Relaxed point defects in OAl2C7Si6 (Pmc21)

Each is one defect in a periodic cell, named by the atoms that it adds and removes. Nearby atoms may have rearranged, and its site needn't be the most stable one. Unless it was free, the lattice is the bulk crystal's, which may come from another functional.

Al in place of one C atom (Al25C83O12Si72, charge -1), loosely relaxed in r2SCAN:
192
Lattice="0 0 -10.1225 9.3305 0 -5.0613 0 -21.3961 0" pbc="T T T"
Al 8.21 -1.908 -13.523
Al 6.229 -20.449 -13.289
Al 9.307 -20.397 -13.259
Si 7.776 -12.475 -13.269
Si 6.22 -9.833 -13.288
Si 9.328 -9.832 -13.287
Si 7.766 -7.191 -13.304
Si 9.309 -4.561 -13.296
Si 6.235 -4.504 -13.32
Si 7.766 -17.762 -13.242
Si 6.218 -15.118 -13.25
C 7.753 -19.526 -12.699
C 7.773 -8.958 -12.663
C 6.229 -6.295 -12.684
C 9.327 -6.332 -12.678
C 7.792 -3.638 -12.674
O 6.222 -0.804 -12.707
C 6.217 -16.877 -12.604
C 4.663 -14.237 -12.627
C 7.778 -14.24 -12.629
C 6.22 -11.599 -12.646
O 9.136 -0.648 -12.389
Si 1.549 -3.884 -10.932
Al 1.56 -19.566 -10.759
Al 4.677 -19.518 -10.763
Al 7.749 -19.49 -10.784
Si 1.554 -8.957 -10.764
Si 4.675 -8.956 -10.765
Si 7.773 -8.939 -10.762
Si 3.132 -6.344 -10.78
Si 6.217 -6.276 -10.78
Si 9.323 -6.29 -10.78
Si 4.648 -3.626 -10.828
Si 7.751 -3.582 -10.777
Al 2.873 -0.884 -10.816
Al 6.19 -0.947 -10.831
Si 3.111 -16.885 -10.702
Si 6.222 -16.863 -10.705
Si 1.556 -14.236 -10.725
Si 4.665 -14.233 -10.725
Si 7.779 -14.231 -10.727
Si 3.111 -11.592 -10.744
Si 6.224 -11.594 -10.744
Al 9.16 -0.864 -10.565
C 4.546 -1.784 -10.439
O 6.225 -20.528 -10.158
C 3.141 -4.596 -10.161
C 6.203 -4.495 -10.159
C 9.313 -4.501 -10.164
O 3.163 -20.462 -10.11
O 9.308 -20.472 -10.103
C 1.557 -17.743 -10.057
C 4.676 -17.712 -10.061
C 7.774 -17.709 -10.051
C 0.003 -15.099 -10.09
C 3.11 -15.1 -10.091
C 6.223 -15.087 -10.09
C 1.556 -12.459 -10.109
C 4.665 -12.457 -10.109
C 7.779 -12.457 -10.11
C 3.114 -9.819 -10.129
C 6.226 -9.823 -10.128
C 1.554 -7.19 -10.147
C 4.684 -7.196 -10.146
C 7.771 -7.16 -10.144
C 7.674 -1.849 -10.111
Al 1.56 -2.384 -9.323
Al 4.115 -1.954 -8.526
Si 6.201 -4.495 -8.255
Si 9.301 -4.537 -8.275
Al 3.138 -20.401 -8.197
Al 6.227 -20.448 -8.221
Al 9.325 -20.398 -8.203
Si 1.556 -17.785 -8.176
Si 4.679 -17.765 -8.182
Si 7.775 -17.774 -8.171
Si 0.004 -15.126 -8.188
Si 3.11 -15.126 -8.189
Si 6.223 -15.117 -8.189
Si 1.556 -12.476 -8.206
Si 4.664 -12.475 -8.207
Si 7.778 -12.473 -8.208
Si 3.112 -9.831 -8.226
Si 6.221 -9.832 -8.227
Si 9.329 -9.825 -8.227
Si 1.554 -7.194 -8.245
Si 4.673 -7.188 -8.244
Si 7.764 -7.173 -8.242
Si 3.122 -4.56 -8.235
Al 7.687 -1.851 -8.19
C 1.558 -19.575 -7.612
C 7.771 -19.553 -7.627
C 4.694 -19.531 -7.64
C 1.557 -14.241 -7.565
C 4.664 -14.24 -7.567
C 7.779 -14.238 -7.567
C 0.001 -11.598 -7.584
C 3.11 -11.596 -7.584
C 6.221 -11.599 -7.585
C 1.554 -8.96 -7.604
C 4.668 -8.957 -7.603
C 7.771 -8.95 -7.606
C 3.111 -6.332 -7.618
C 6.209 -6.291 -7.624
C 9.329 -6.312 -7.624
C 1.55 -3.703 -7.604
C 7.774 -3.7 -7.612
C 4.642 -3.633 -7.618
O 6.288 -0.777 -7.621
C 0.002 -16.891 -7.544
C 3.112 -16.893 -7.545
C 6.226 -16.876 -7.543
Al 1.534 -1.522 -7.305
O 3.274 -0.658 -7.342
Si 7.795 -3.62 -5.755
Al 6.267 -0.944 -5.77
Al 1.558 -19.504 -5.696
Al 4.7 -19.493 -5.725
Al 7.773 -19.511 -5.705
Si 1.556 -14.231 -5.663
Si 4.664 -14.231 -5.664
Si 7.778 -14.234 -5.665
Si 0.001 -11.586 -5.682
Si 3.11 -11.585 -5.682
Si 6.217 -11.594 -5.683
Si 7.764 -8.956 -5.703
Si 1.555 -8.937 -5.702
Si 4.667 -8.938 -5.702
Si 3.116 -6.288 -5.72
Si 6.223 -6.274 -5.72
Si 9.305 -6.345 -5.718
Si 1.553 -3.673 -5.72
Si 4.689 -3.575 -5.719
Si 0 -16.873 -5.643
Si 3.114 -16.874 -5.643
Si 6.223 -16.863 -5.644
Al 3.281 -0.869 -5.52
C 1.553 -1.754 -5.3
C 7.904 -1.785 -5.334
O 6.228 -20.522 -5.097
O 9.285 -20.458 -5.05
C 0 -9.808 -5.067
C 3.11 -9.807 -5.068
C 6.214 -9.823 -5.067
C 9.327 -9.82 -5.068
C 1.555 -7.157 -5.085
C 4.669 -7.159 -5.084
C 7.755 -7.197 -5.083
C 9.294 -4.6 -5.096
C 3.126 -4.497 -5.105
C 6.236 -4.495 -5.098
O 3.138 -20.473 -5.048
C 1.557 -17.714 -4.99
C 4.672 -17.712 -4.991
C 7.77 -17.708 -4.997
C 0.002 -15.094 -5.029
C 3.111 -15.095 -5.029
C 6.22 -15.087 -5.029
C 1.556 -12.453 -5.047
C 4.662 -12.456 -5.048
C 7.776 -12.458 -5.049
C 4.775 -1.841 -5.05
Al 1.556 -1.825 -3.279
Si 3.112 -9.825 -3.166
Si 1.554 -7.183 -3.182
Si 4.674 -7.174 -3.182
Si 3.136 -4.539 -3.217
Al 3.122 -20.4 -3.148
Si 1.557 -17.772 -3.109
Si 4.671 -17.78 -3.11
Si 0.002 -15.124 -3.125
Si 3.112 -15.125 -3.126
Si 1.556 -12.473 -3.145
Si 4.664 -12.474 -3.146
Al 4.759 -1.853 -3.123
O 0.006 -0.846 -2.763
O 3.108 -0.847 -2.771
C 1.56 -19.558 -2.568
C 4.681 -19.566 -2.565
C 3.11 -6.313 -2.564
C 1.555 -3.679 -2.638
C 4.667 -3.708 -2.559
C 0.004 -16.889 -2.48
C 3.112 -16.892 -2.481
C 1.557 -14.24 -2.505
C 0 -11.594 -2.524
C 3.111 -11.593 -2.524
C 1.555 -8.954 -2.544
C 4.669 -8.95 -2.545
Al 0.24 -0.881 -0.678
Si 0.004 -16.883 -0.579
Si 0 -11.593 -0.622

Si in place of one O atom (Al24C84O11Si73, charge +2), loosely relaxed in r2SCAN:
192
Lattice="0 0 -10.1225 9.3305 0 -5.0613 0 -21.3961 0" pbc="T T T"
Al 6.249 -20.4 -13.355
Si 9.329 -15.117 -13.251
Al 7.816 -1.825 -13.275
Si 7.785 -17.792 -13.246
Si 6.222 -15.119 -13.25
Si 7.774 -12.461 -13.247
Si 6.217 -9.809 -13.245
Si 7.772 -7.162 -13.24
Si 6.206 -4.516 -13.226
O 6.238 -0.849 -12.768
C 7.78 -19.588 -12.68
C 6.223 -16.905 -12.624
C 9.329 -16.899 -12.622
C 4.666 -14.239 -12.621
C 7.774 -14.237 -12.621
C 6.217 -11.578 -12.618
C 4.659 -8.917 -12.616
C 7.773 -8.925 -12.618
C 6.215 -6.274 -12.611
C 7.769 -3.659 -12.643
C 4.662 -3.622 -12.61
O 9.329 -0.984 -12.516
Al 1.571 -19.517 -10.907
Al 4.674 -19.499 -10.83
Al 7.792 -19.515 -10.76
Si 7.766 -3.595 -10.767
Al 3.071 -0.899 -10.835
Al 6.174 -0.899 -10.848
Si 3.109 -16.88 -10.721
Si 6.221 -16.865 -10.725
Si 9.329 -16.857 -10.726
Si 1.552 -14.227 -10.719
Si 4.663 -14.227 -10.719
Si 7.774 -14.219 -10.718
Si 3.108 -11.576 -10.716
Si 6.218 -11.575 -10.716
Si 1.555 -8.926 -10.716
Si 4.665 -8.923 -10.714
Si 7.775 -8.924 -10.717
Si 3.115 -6.274 -10.715
Si 6.22 -6.263 -10.708
Si 4.681 -3.566 -10.733
Si 1.622 -3.658 -10.631
C 7.712 -1.803 -10.298
O 3.1 -20.527 -10.21
O 6.207 -20.534 -10.2
C 4.618 -1.77 -10.225
C 1.434 -1.714 -10.225
O 9.328 -20.554 -10.146
C 1.544 -17.766 -10.073
C 4.667 -17.73 -10.082
C 7.778 -17.712 -10.085
C 0 -15.105 -10.092
C 3.103 -15.106 -10.092
C 6.218 -15.096 -10.092
C 9.329 -15.09 -10.091
C 1.554 -12.448 -10.089
C 4.662 -12.448 -10.088
C 7.773 -12.443 -10.088
C 0 -9.789 -10.087
C 3.11 -9.789 -10.087
C 6.219 -9.789 -10.087
C 1.558 -7.128 -10.086
C 4.666 -7.129 -10.083
C 7.776 -7.13 -10.087
C 0.002 -4.472 -10.083
C 3.151 -4.472 -10.067
C 6.229 -4.459 -10.083
Al 7.628 -1.832 -8.446
Al 3.077 -20.399 -8.294
Al 6.192 -20.412 -8.304
Al 4.62 -1.832 -8.303
Si 1.543 -17.795 -8.183
Si 4.659 -17.774 -8.205
Si 7.778 -17.76 -8.221
Si 3.106 -15.119 -8.189
Si 6.218 -15.116 -8.189
Si 9.329 -15.114 -8.189
Si 1.555 -12.461 -8.186
Si 4.665 -12.462 -8.186
Si 7.774 -12.461 -8.186
Si 0 -9.811 -8.184
Si 3.113 -9.809 -8.184
Si 6.221 -9.81 -8.185
Si 1.559 -7.162 -8.179
Si 4.669 -7.153 -8.181
Si 7.775 -7.159 -8.19
Si 0.001 -4.522 -8.169
Si 3.126 -4.516 -8.165
Si 6.213 -4.486 -8.182
Al 1.516 -1.825 -8.211
Al 0.007 -20.513 -8.111
O 9.328 -1.005 -7.931
C 4.647 -19.594 -7.686
C 7.755 -19.585 -7.74
O 6.207 -0.852 -7.694
O 3.093 -0.849 -7.707
C 1.554 -19.584 -7.603
C 3.105 -16.904 -7.564
C 6.219 -16.906 -7.56
C 1.553 -14.237 -7.56
C 4.663 -14.239 -7.56
C 7.774 -14.238 -7.559
C -0.001 -11.579 -7.557
C 3.111 -11.578 -7.557
C 6.22 -11.578 -7.557
C 1.557 -8.924 -7.557
C 4.671 -8.917 -7.555
C 7.776 -8.918 -7.557
C 0.001 -6.282 -7.558
C 3.117 -6.274 -7.55
C 6.236 -6.248 -7.553
C 1.563 -3.659 -7.58
C 4.671 -3.621 -7.549
C 7.836 -3.549 -7.496
Al 9.329 -2.248 -6.559
Al 4.648 -19.498 -5.774
Al 7.735 -19.499 -5.839
Al 3.16 -0.899 -5.786
Al 6.263 -0.894 -5.775
Al 1.538 -19.513 -5.685
Si 3.107 -16.863 -5.664
Si 6.217 -16.876 -5.66
Si 1.554 -14.22 -5.657
Si 4.666 -14.225 -5.658
Si 7.777 -14.227 -5.657
Si -0.001 -11.574 -5.655
Si 3.111 -11.575 -5.655
Si 6.221 -11.576 -5.654
Si 1.556 -8.923 -5.655
Si 4.666 -8.923 -5.653
Si 7.776 -8.925 -5.655
Si 0.001 -6.267 -5.657
Si 6.218 -6.275 -5.654
Si 1.566 -3.595 -5.706
Si 4.652 -3.566 -5.673
Si 3.112 -6.262 -5.647
Si 7.714 -3.664 -5.573
Al 0 -0.948 -5.629
O 6.227 -20.52 -5.15
C 1.621 -1.801 -5.237
C 4.719 -1.77 -5.164
C 7.905 -1.698 -5.164
O 3.131 -20.535 -5.137
C 7.782 -17.755 -5.01
C 1.551 -17.706 -5.023
C 4.661 -17.73 -5.021
C 3.111 -15.094 -5.031
C 6.224 -15.104 -5.03
C 1.556 -12.443 -5.028
C 4.667 -12.447 -5.027
C 7.775 -12.448 -5.027
C 0 -9.789 -5.026
C 3.111 -9.789 -5.026
C 6.221 -9.789 -5.025
C 1.557 -7.13 -5.027
C 4.666 -7.129 -5.022
C 7.775 -7.127 -5.025
C 0 -4.455 -5.042
C 3.103 -4.457 -5.021
C 6.183 -4.471 -5.005
Al 1.703 -1.832 -3.384
Al 3.141 -20.413 -3.241
Si 1.553 -17.758 -3.161
Si 0.001 -4.529 -3.158
Al 4.714 -1.832 -3.242
Al 0 -20.497 -3.095
Si 4.668 -17.774 -3.143
Si 3.11 -15.116 -3.128
Si 1.554 -12.46 -3.126
Si 4.664 -12.462 -3.125
Si 0 -9.809 -3.125
Si 3.109 -9.809 -3.124
Si 1.557 -7.159 -3.128
Si 4.662 -7.153 -3.12
Si 3.118 -4.485 -3.119
C 1.577 -19.583 -2.691
C 4.684 -19.593 -2.619
O 3.125 -0.852 -2.631
C 0 -16.905 -2.494
C 3.109 -16.906 -2.499
C 1.554 -14.238 -2.499
C -0.001 -11.578 -2.496
C 3.109 -11.578 -2.496
C 1.554 -8.918 -2.496
C 0.001 -6.265 -2.501
C 3.096 -6.247 -2.492
C 1.495 -3.548 -2.434
Si 0 -16.88 -0.592
Si -0.001 -11.576 -0.593
Si 0.002 -6.282 -0.602
Si 0.016 -0.325 -0.02

Si in place of one O atom (Al24C84O11Si73, charge +4), loosely relaxed in r2SCAN:
192
Lattice="0 0 -10.1225 9.3305 0 -5.0613 0 -21.3961 0" pbc="T T T"
C 9.324 -4.475 -15.162
C 9.324 -15.096 -15.131
C 9.323 -9.791 -15.142
Al 6.209 -20.405 -13.354
Al 7.77 -1.841 -13.253
Al 9.325 -20.407 -13.195
Si 7.767 -17.76 -13.23
Si 6.213 -15.109 -13.23
Si 9.324 -15.105 -13.229
Si 7.768 -12.458 -13.235
Si 6.21 -9.812 -13.241
Si 9.323 -9.814 -13.24
Si 7.764 -7.172 -13.243
Si 6.19 -4.534 -13.232
Si 9.323 -4.536 -13.244
O 6.218 -0.846 -12.779
C 7.747 -19.578 -12.702
C 7.762 -3.669 -12.66
O 9.322 -0.893 -12.65
C 6.209 -16.901 -12.599
C 9.323 -16.9 -12.596
C 4.656 -14.24 -12.603
C 7.767 -14.237 -12.603
C 6.21 -11.581 -12.607
C 9.323 -11.582 -12.608
C 4.652 -8.922 -12.612
C 7.766 -8.929 -12.615
C 6.207 -6.281 -12.614
C 9.324 -6.286 -12.628
C 4.654 -3.627 -12.616
Al 1.682 -19.438 -10.865
Al 6.158 -0.898 -10.852
Al 4.696 -19.489 -10.816
Al 7.777 -19.513 -10.775
Si 7.76 -3.607 -10.781
Al 3.074 -0.891 -10.848
Al 9.322 -0.921 -10.763
Si 3.117 -16.853 -10.702
Si 6.211 -16.858 -10.7
Si 9.323 -16.861 -10.696
Si 1.546 -14.217 -10.701
Si 4.66 -14.219 -10.702
Si 7.768 -14.218 -10.702
Si 3.103 -11.577 -10.705
Si 6.213 -11.576 -10.707
Si 9.323 -11.576 -10.707
Si 1.549 -8.934 -10.714
Si 4.659 -8.932 -10.711
Si 7.768 -8.932 -10.715
Si 3.111 -6.295 -10.72
Si 6.214 -6.274 -10.713
Si 9.323 -6.282 -10.727
Si 4.677 -3.578 -10.742
Si 1.63 -3.706 -10.638
C 7.72 -1.792 -10.343
O 3.116 -20.521 -10.198
O 6.215 -20.53 -10.192
O 9.321 -20.544 -10.164
C 4.607 -1.774 -10.231
C 1.422 -1.714 -10.247
C 4.66 -17.727 -10.061
C 7.767 -17.733 -10.059
C 3.101 -15.095 -10.071
C 6.215 -15.096 -10.072
C 9.323 -15.097 -10.07
C 1.548 -12.446 -10.074
C 4.659 -12.448 -10.074
C 7.769 -12.446 -10.075
C 3.104 -9.792 -10.08
C 6.214 -9.793 -10.081
C 9.324 -9.792 -10.081
C 1.55 -7.132 -10.087
C 4.662 -7.135 -10.083
C 7.769 -7.134 -10.09
C 3.155 -4.487 -10.069
C 6.225 -4.457 -10.09
C 9.323 -4.456 -10.119
C 1.543 -17.724 -10.048
Al 7.628 -1.831 -8.477
Al 3.103 -20.404 -8.29
Al 6.193 -20.419 -8.29
Al 4.622 -1.846 -8.31
Al 9.321 -20.497 -8.214
Si 1.548 -17.76 -8.167
Si 4.657 -17.767 -8.185
Si 7.777 -17.756 -8.186
Si 3.103 -15.107 -8.169
Si 6.217 -15.107 -8.173
Si 9.324 -15.104 -8.17
Si 1.549 -12.457 -8.174
Si 4.66 -12.459 -8.174
Si 7.769 -12.458 -8.174
Si 3.106 -9.813 -8.179
Si 6.214 -9.813 -8.18
Si 9.323 -9.813 -8.181
Si 1.553 -7.172 -8.181
Si 4.661 -7.164 -8.183
Si 7.766 -7.171 -8.194
Si 9.324 -4.557 -8.241
Si 3.125 -4.533 -8.17
Si 6.198 -4.501 -8.191
Al 1.545 -1.841 -8.194
O 9.32 -0.999 -7.897
C 4.654 -19.592 -7.668
C 7.767 -19.613 -7.685
O 6.208 -0.859 -7.706
O 3.096 -0.847 -7.715
C 1.567 -19.576 -7.635
C 1.55 -8.93 -7.554
C 4.664 -8.923 -7.551
C 7.769 -8.923 -7.553
C 3.109 -6.281 -7.551
C 6.228 -6.254 -7.558
C 9.324 -6.274 -7.568
C 1.553 -3.668 -7.597
C 4.663 -3.628 -7.555
C 3.105 -16.901 -7.537
C 6.217 -16.909 -7.541
C 9.324 -16.904 -7.535
C 1.549 -14.237 -7.541
C 4.66 -14.242 -7.542
C 7.769 -14.238 -7.541
C 3.106 -11.582 -7.545
C 6.214 -11.581 -7.546
C 9.324 -11.58 -7.546
C 7.824 -3.55 -7.51
Al 9.323 -2.389 -6.635
Al 4.619 -19.485 -5.76
Al 7.645 -19.447 -5.796
Al 3.156 -0.897 -5.792
Al 6.241 -0.891 -5.787
Al 1.539 -19.512 -5.71
Si 1.547 -8.932 -5.654
Si 4.656 -8.932 -5.65
Si 7.768 -8.933 -5.653
Si 3.102 -6.273 -5.65
Si 6.205 -6.294 -5.66
Si 9.324 -6.302 -5.672
Si 1.556 -3.605 -5.719
Si 4.638 -3.577 -5.681
Si 3.104 -16.858 -5.638
Si 6.201 -16.856 -5.642
Si 9.323 -16.857 -5.635
Si 1.548 -14.219 -5.641
Si 4.658 -14.22 -5.642
Si 7.77 -14.218 -5.641
Si 3.103 -11.578 -5.645
Si 6.214 -11.576 -5.646
Si 9.323 -11.576 -5.645
Si 7.687 -3.703 -5.577
C 1.594 -1.79 -5.281
C 4.707 -1.774 -5.171
C 7.891 -1.718 -5.185
O 3.105 -20.53 -5.13
O 6.203 -20.523 -5.137
Si 9.319 -0.529 -5.117
C 1.549 -17.731 -4.998
C 4.657 -17.727 -4.999
C 7.774 -17.724 -4.987
C 3.103 -15.096 -5.01
C 6.217 -15.096 -5.01
C 1.548 -12.447 -5.013
C 4.66 -12.448 -5.013
C 7.768 -12.446 -5.014
C 3.102 -9.793 -5.019
C 6.212 -9.791 -5.019
C 1.548 -7.134 -5.03
C 4.655 -7.135 -5.022
C 7.766 -7.13 -5.026
C 3.09 -4.456 -5.027
C 6.161 -4.486 -5.009
Al 1.687 -1.831 -3.415
Al 3.125 -20.421 -3.23
Al 4.694 -1.846 -3.25
Si 1.539 -17.756 -3.126
Si 4.658 -17.767 -3.123
Si 3.101 -15.108 -3.11
Si 1.548 -12.458 -3.112
Si 4.656 -12.46 -3.112
Si 3.102 -9.814 -3.118
Si 1.551 -7.171 -3.134
Si 4.655 -7.164 -3.122
Si 3.118 -4.502 -3.128
C 1.548 -19.617 -2.627
C 4.66 -19.592 -2.602
O 3.109 -0.861 -2.644
C 3.099 -16.91 -2.477
C 1.548 -14.239 -2.48
C 3.102 -11.581 -2.484
C 1.547 -8.923 -2.492
C 3.088 -6.254 -2.496
C 1.492 -3.549 -2.447

Si in place of one O atom (Al24C84O11Si73, charge -2), loosely relaxed in r2SCAN:
192
Lattice="0 0 -10.1225 9.3305 0 -5.0613 0 -21.3961 0" pbc="T T T"
C 9.325 -15.089 -15.162
C 9.323 -9.809 -15.166
C 9.322 -4.544 -15.164
Al 6.259 -20.408 -13.33
Si 6.208 -15.118 -13.259
Si 9.324 -15.128 -13.263
Si 7.768 -12.471 -13.262
Si 6.214 -9.821 -13.264
Si 9.322 -9.82 -13.263
Si 7.766 -7.173 -13.262
Si 6.21 -4.528 -13.262
Si 9.323 -4.531 -13.262
Al 7.8 -1.873 -13.332
Si 7.756 -17.797 -13.233
Al 9.324 -20.419 -13.041
O 6.226 -0.862 -12.735
C 7.725 -19.534 -12.564
C 6.2 -16.882 -12.625
C 9.324 -16.887 -12.634
C 4.66 -14.225 -12.63
C 7.769 -14.236 -12.632
C 6.215 -11.588 -12.633
C 9.323 -11.59 -12.633
C 4.659 -8.952 -12.636
C 7.767 -8.947 -12.634
C 6.209 -6.308 -12.634
C 9.323 -6.311 -12.633
C 4.657 -3.666 -12.625
C 7.767 -3.686 -12.62
O 9.323 -0.935 -12.608
Al 1.754 -19.39 -10.93
Al 4.729 -19.528 -10.818
Al 6.212 -0.953 -10.81
Al 3.069 -0.939 -10.779
Si 6.221 -16.861 -10.73
Si 3.128 -16.837 -10.712
Si 9.324 -16.846 -10.739
Si 1.551 -14.228 -10.727
Si 4.665 -14.208 -10.729
Si 7.769 -14.221 -10.728
Si 3.103 -11.58 -10.732
Si 6.216 -11.575 -10.731
Si 9.323 -11.578 -10.73
Si 1.549 -8.937 -10.734
Si 4.662 -8.939 -10.734
Si 7.768 -8.927 -10.732
Si 3.117 -6.3 -10.733
Si 6.211 -6.278 -10.732
Si 9.322 -6.274 -10.731
Si 1.58 -3.69 -10.733
Si 4.655 -3.609 -10.741
Si 7.765 -3.616 -10.745
Al 9.323 -0.946 -10.712
Al 7.807 -19.521 -10.641
O 9.322 -20.559 -10.29
O 6.201 -20.568 -10.176
O 3.228 -20.525 -10.194
C 1.604 -1.96 -10.19
C 4.65 -1.811 -10.218
C 7.747 -1.837 -10.21
C 1.603 -17.657 -10.061
C 4.677 -17.722 -10.084
C 7.781 -17.657 -10.086
C 3.124 -15.06 -10.097
C 6.211 -15.077 -10.101
C 9.324 -15.071 -10.098
C 1.548 -12.448 -10.102
C 4.663 -12.435 -10.102
C 7.768 -12.444 -10.102
C 3.103 -9.809 -10.106
C 6.217 -9.806 -10.104
C 9.323 -9.803 -10.104
C 1.552 -7.172 -10.106
C 4.665 -7.178 -10.105
C 7.768 -7.158 -10.103
C 3.13 -4.551 -10.101
C 6.209 -4.507 -10.105
C 9.322 -4.505 -10.101
Al 6.183 -20.458 -8.284
Al 3.054 -20.406 -8.271
Al 1.515 -1.871 -8.273
Al 4.644 -1.861 -8.29
Al 7.751 -1.906 -8.303
Si 1.562 -17.798 -8.17
Si 4.663 -17.789 -8.202
Si 7.767 -17.747 -8.234
Si 3.109 -15.118 -8.197
Si 6.208 -15.116 -8.198
Si 9.324 -15.124 -8.192
Si 1.547 -12.471 -8.199
Si 4.659 -12.463 -8.201
Si 7.768 -12.469 -8.2
Si 3.101 -9.821 -8.203
Si 6.214 -9.821 -8.202
Si 9.322 -9.82 -8.202
Si 1.548 -7.173 -8.202
Si 4.656 -7.179 -8.204
Si 7.766 -7.174 -8.201
Si 3.104 -4.527 -8.202
Si 6.207 -4.53 -8.204
Si 9.323 -4.536 -8.201
C 7.71 -19.533 -7.812
C 4.643 -19.59 -7.679
O 9.322 -1.031 -7.734
O 3.087 -0.862 -7.675
O 6.222 -0.868 -7.658
Al 9.324 -20.491 -7.59
C 3.118 -16.881 -7.562
C 6.208 -16.88 -7.559
C 9.324 -16.893 -7.551
C 1.549 -14.237 -7.569
C 4.658 -14.224 -7.569
C 7.767 -14.235 -7.569
C 3.101 -11.589 -7.573
C 6.214 -11.589 -7.571
C 9.323 -11.59 -7.572
C 4.656 -8.952 -7.575
C 1.547 -8.947 -7.575
C 7.767 -8.949 -7.573
C 3.105 -6.308 -7.573
C 6.206 -6.313 -7.576
C 9.323 -6.316 -7.574
C 1.548 -3.685 -7.558
C 4.657 -3.666 -7.564
C 7.761 -3.703 -7.558
C 1.592 -19.534 -7.497
Al 7.57 -19.394 -5.859
Al 4.592 -19.528 -5.761
Al 9.322 -1.268 -5.789
Si 3.098 -16.86 -5.668
Si 6.19 -16.838 -5.652
Si 1.548 -14.221 -5.665
Si 4.651 -14.208 -5.667
Si 7.767 -14.229 -5.666
Si 3.099 -11.575 -5.67
Si 6.212 -11.58 -5.669
Si 9.324 -11.582 -5.669
Si 1.546 -8.928 -5.672
Si 4.653 -8.939 -5.672
Si 7.766 -8.936 -5.67
Si 3.103 -6.278 -5.672
Si 6.197 -6.3 -5.671
Si 9.322 -6.298 -5.67
Si 7.734 -3.69 -5.672
Si 1.549 -3.616 -5.683
Si 4.659 -3.61 -5.68
Al 3.101 -0.953 -5.749
Al 6.246 -0.941 -5.717
Al 1.512 -19.521 -5.571
Si 9.324 -16.889 -5.644
C 4.663 -1.811 -5.158
O 3.121 -20.569 -5.114
O 6.092 -20.527 -5.131
C 7.711 -1.959 -5.126
C 1.567 -1.837 -5.146
C 1.538 -17.653 -5.026
C 4.642 -17.724 -5.022
C 7.715 -17.657 -4.999
C 3.106 -15.076 -5.038
C 6.194 -15.061 -5.037
C 1.548 -12.444 -5.04
C 4.653 -12.435 -5.041
C 7.768 -12.449 -5.041
C 3.098 -9.806 -5.044
C 6.212 -9.809 -5.043
C 1.546 -7.158 -5.044
C 4.649 -7.177 -5.044
C 7.762 -7.172 -5.043
C 6.184 -4.55 -5.039
C 3.105 -4.507 -5.044
Al 3.136 -20.459 -3.224
Si 1.55 -17.744 -3.175
Al 1.564 -1.906 -3.239
Al 4.671 -1.862 -3.229
Si 4.654 -17.79 -3.14
Si 3.109 -15.117 -3.135
Si 1.548 -12.469 -3.138
Si 4.659 -12.463 -3.14
Si 3.102 -9.821 -3.142
Si 1.549 -7.173 -3.142
Si 4.658 -7.179 -3.143
Si 3.106 -4.531 -3.143
C 1.607 -19.532 -2.761
C 4.673 -19.589 -2.613
O 3.095 -0.867 -2.596
C 3.109 -16.881 -2.497
C 1.55 -14.236 -2.507
C 3.102 -11.588 -2.511
C 1.548 -8.949 -2.514
C 3.109 -6.313 -2.515
C 1.554 -3.703 -2.497
Si -0.001 -20.566 -0.097
